Relaxed surfaces of PbTiO3 (P4mm)

Miller indices refer to the conventional cell with roughly a = 3.8 Å, c = 4.4 Å. A slab's termination, or an adsorbate's site, needn't be the most stable one. Unless it was free, the lattice is the bulk crystal's, which may come from another functional.

A (001) slab (18 O, 6 Pb and 6 Ti atoms), relaxed in r2SCAN with the first 12 atoms held:
30
Lattice="3.8421 0 0 0 7.6841 0 0 0 28.1574" pbc="T T F"
Pb 0 0 11.836
Pb 0 3.842 11.836
O 1.921 1.921 12.555
O 1.921 5.763 12.555
Ti 1.921 1.921 14.296
Ti 1.921 5.763 14.296
O 1.921 0 14.758
O 0 1.921 14.758
O 1.921 3.842 14.758
O 0 5.763 14.758
Pb 0 0 16.322
Pb 0 3.842 16.322
Pb 0 0 7.784
O 1.921 1.585 8.079
O 1.921 6.099 8.079
Ti 1.921 1.927 9.788
Ti 1.921 5.757 9.788
O 0 1.87 10.201
O 1.921 3.842 10.213
O 0 5.814 10.201
O 1.921 0 10.321
O 1.921 1.962 16.967
O 1.921 5.722 16.967
Ti 1.921 1.827 18.714
Ti 1.921 5.857 18.714
O 1.921 0 18.973
O 0 2.04 19.189
O 0 5.645 19.189
O 1.921 3.842 19.401
Pb 0 3.842 20.61

A (100) slab (24 O, 8 Pb and 8 Ti atoms), relaxed in r2SCAN:
40
Lattice="3.8421 0 0 0 8.9716 0 0 0 30.0683" pbc="T T F"
O 1.921 7.338 7.505
Pb 0 8.717 7.46
O 1.921 0.934 8.941
O 0 2.974 9.154
Ti 1.921 6.763 9.241
O 0 7.357 9.336
Ti 1.921 2.649 9.36
O 1.921 5.004 9.406
Pb 0 4.521 11.113
O 1.921 2.783 11.194
O 1.921 7.429 11.18
Pb 0 8.933 11.182
O 0 2.859 13.116
O 1.921 5.206 13.074
Ti 1.921 6.948 13.087
O 0 7.413 13.098
O 1.921 0.659 13.158
Ti 1.921 2.396 13.152
O 1.921 2.887 15.039
Pb 0 4.456 14.998
O 1.921 7.373 15.029
Pb 0 8.942 15.071
O 1.921 5.145 16.91
Ti 1.921 6.882 16.917
O 1.921 0.721 16.994
Ti 1.921 2.463 16.981
O 0 2.927 16.97
O 0 7.345 16.952
O 1.921 2.943 18.889
Pb 0 4.447 18.887
O 1.921 7.269 18.875
Pb 0 0.035 18.955
O 1.921 0.518 20.662
O 0 2.871 20.732
Ti 1.921 7.135 20.708
Ti 1.921 2.277 20.827
O 0 7.46 20.914
O 1.921 5.42 21.128
O 1.921 2.852 22.563
Pb 0 4.231 22.609

A (001) slab (9 O, 3 Pb and 3 Ti atoms), relaxed in r2SCAN with the first 5 atoms held:
15
Lattice="3.8421 0 0 0 3.8421 0 0 0 27.4381" pbc="T T F"
O 1.921 1.921 11.836
Ti 1.921 1.921 13.577
O 1.921 0 14.039
O 0 1.921 14.039
Pb 0 0 15.602
O 1.921 1.921 7.025
Ti 1.921 1.921 8.639
O 1.921 0 9.33
O 0 1.921 9.33
Pb 0 0 10.642
O 1.921 1.921 16.682
Ti 1.921 1.921 18.372
O 1.921 0 18.978
O 0 1.921 18.978
Pb 0 0 20.472

A (102) slab (36 O, 12 Pb and 12 Ti atoms), relaxed in r2SCAN with the first 24 atoms held:
60
Lattice="7.6841 0 0 0 8.8977 0 0 0 26.2874" pbc="T T F"
O 1.921 0.948 11.224
O 5.763 0.948 11.224
O 0 5.377 11.189
O 3.842 5.377 11.189
Pb 0 7.824 11.571
Pb 3.842 7.824 11.571
O 1.921 3.718 12.158
O 5.763 3.718 12.158
Ti 1.921 1.826 12.728
Ti 5.763 1.826 12.728
O 0 2.059 13.126
O 3.842 2.059 13.126
O 1.921 6.528 13.161
O 5.763 6.528 13.161
Pb 0 4.506 13.508
Pb 3.842 4.506 13.508
O 1.921 0.4 14.095
O 5.763 0.4 14.095
Ti 1.921 7.406 14.665
Ti 5.763 7.406 14.665
O 1.921 3.21 15.098
O 5.763 3.21 15.098
O 0 7.638 15.063
O 3.842 7.638 15.063
O 2.173 6.776 7.272
Pb 3.547 5.122 7.411
O 5.255 6.647 7.401
Pb 7.286 5.511 7.638
O 5.913 0.791 8.256
O 1.489 0.823 8.414
O 7.56 7.49 8.591
Ti 1.762 7.896 8.615
Ti 5.546 7.972 8.653
O 3.719 8.376 9.117
O 1.995 4.368 9.198
O 5.883 4.384 9.215
Pb 3.319 1.725 9.392
Pb 7.292 1.995 9.437
O 1.877 7.01 10.311
O 5.721 7.048 10.346
Ti 1.94 5.105 10.789
Ti 5.775 5.123 10.821
Pb 3.842 1.213 15.504
Pb 7.683 1.214 15.508
O 1.921 6.046 16.082
O 5.764 6.046 16.081
Ti 1.921 4.042 16.626
Ti 5.763 4.042 16.626
O 0 4.398 16.927
O 3.842 4.398 16.927
O 1.921 8.758 16.984
O 5.765 8.759 16.983
Pb 0 6.814 17.305
Pb 3.842 6.816 17.304
O 1.921 2.551 17.793
O 5.763 2.55 17.793
Ti 1.919 0.895 18.434
Ti 5.761 0.895 18.434
O 0.003 0.649 18.932
O 3.846 0.649 18.931

A (111) slab (36 O, 12 Pb and 12 Ti atoms), relaxed in r2SCAN with the first 26 atoms held:
60
Lattice="5.9063 0 0 0.9077 9.6492 0 0 0 28.6428" pbc="T T F"
O 4.351 0.724 11.998
O 3.101 3.136 11.998
O 6.085 3.152 12.018
O 1.852 5.549 11.998
O 3.586 7.977 12.018
O 6.508 7.961 11.998
Ti 1.501 3.837 12.92
Ti 4.908 8.662 12.92
Pb 4.289 2.222 13.97
Pb 1.79 7.046 13.97
O 0.179 0.093 14.342
O 3.101 0.077 14.321
O 1.852 2.489 14.321
O 0.602 4.901 14.321
O 3.586 4.917 14.342
O 5.259 7.314 14.321
Ti 1.501 0.778 15.244
Ti 4.908 5.602 15.244
Pb 1.79 3.987 16.293
Pb 5.197 8.811 16.293
O 0.602 1.842 16.645
O 5.259 4.254 16.645
O 4.009 6.666 16.645
O 2.759 9.079 16.645
O 3.586 1.857 16.666
O 1.086 6.682 16.666
O 4.352 5.708 7.23
O 0.681 0.569 7.274
Pb 3.128 7.705 7.35
O 4.915 8.747 7.883
Pb 1.137 2.483 8.342
Ti 6.4 9.496 8.482
Ti 4.484 5.367 8.913
O 4.264 3.659 9.525
O 1.579 8.431 9.528
O 5.457 1.326 9.635
O 3.088 6.302 9.64
O 6.066 5.998 9.746
O 2.511 1.467 9.783
Ti 3.919 2.11 10.598
Ti 1.462 6.852 10.59
Pb 0.896 0.441 11.612
Pb 4.27 5.321 11.943
Ti 4.951 2.5 17.597
Ti 2.402 7.426 17.603
Pb 1.799 0.824 18.607
Pb 5.203 5.856 18.612
O 4.349 8.317 18.777
O 5.307 1.141 18.923
O 0.808 3.527 18.93
O 1.519 8.452 18.937
O 2.611 5.99 18.986
O 3.856 3.373 19.12
Ti 2.29 4.266 19.617
Ti 5.672 8.847 19.875
O 6.004 7.275 20.794
Pb 5.04 2.349 20.873
O 4.156 0.344 21.126
Pb 2.223 6.945 21.203
O 2.151 4.629 21.324
